Relaxed surfaces of Mo41C38 (Imm2)

Miller indices refer to the conventional cell with roughly a = 2.9 Å, b = 2.8 Å, c = 199.8 Å. A slab's termination, or an adsorbate's site, needn't be the most stable one. Unless it was free, the lattice is the bulk crystal's, which may come from another functional.

A (001) slab (38 C and 41 Mo atoms), relaxed in PBEsol with the first 71 atoms held:
79
Lattice="2.8234 0 0 0 2.9065 0 0 0 112.4339" pbc="T T F"
C 0 0 12.063
Mo 1.412 0 13.786
C 0 0 15.439
Mo 1.412 1.453 16.278
C 0 1.453 17.935
Mo 1.412 0 18.766
C 0 0 20.433
Mo 1.412 1.453 21.26
C 0 1.453 22.929
Mo 1.412 0 23.758
C 0 0 25.425
Mo 1.412 1.453 26.253
C 0 1.453 27.92
Mo 1.412 0 28.749
C 0 0 30.416
Mo 1.412 1.453 31.244
C 0 1.453 32.911
Mo 1.412 0 33.739
C 0 0 35.406
Mo 1.412 1.453 36.234
C 0 1.453 37.902
Mo 1.412 0 38.73
C 0 0 40.397
Mo 1.412 1.453 41.225
C 0 1.453 42.892
Mo 1.412 0 43.72
C 0 0 45.388
Mo 1.412 1.453 46.216
C 0 1.453 47.883
Mo 1.412 0 48.711
C 0 0 50.378
Mo 1.412 1.453 51.206
C 0 1.453 52.874
Mo 1.412 0 53.702
C 0 0 55.369
Mo 1.412 1.453 56.197
C 0 1.453 57.864
Mo 1.412 0 58.692
C 0 0 60.36
Mo 1.412 1.453 61.188
C 0 1.453 62.855
Mo 1.412 0 63.683
C 0 0 65.35
Mo 1.412 1.453 66.178
C 0 1.453 67.845
Mo 1.412 0 68.673
C 0 0 70.341
Mo 1.412 1.453 71.169
C 0 1.453 72.836
Mo 1.412 0 73.664
C 0 0 75.331
Mo 1.412 1.453 76.159
C 0 1.453 77.827
Mo 1.412 0 78.655
C 0 0 80.322
Mo 1.412 1.453 81.15
C 0 1.453 82.817
Mo 1.412 0 83.645
C 0 0 85.313
Mo 1.412 1.453 86.141
C 0 1.453 87.808
Mo 1.412 0 88.637
C 0 0 90.303
Mo 1.412 1.453 91.132
C 0 1.453 92.798
Mo 1.412 0 93.626
C 0 0 95.294
Mo 1.412 1.453 96.123
C 0 1.453 97.792
Mo 1.412 0 98.62
C 0 0 100.33
C 0 0 7.238
Mo 1.412 1.453 7.58
Mo 0 0 9.466
Mo 1.412 1.453 11.369
Mo 1.412 1.453 101.055
Mo 0 0 102.988
Mo 1.412 1.453 104.859
C 0 0 105.2
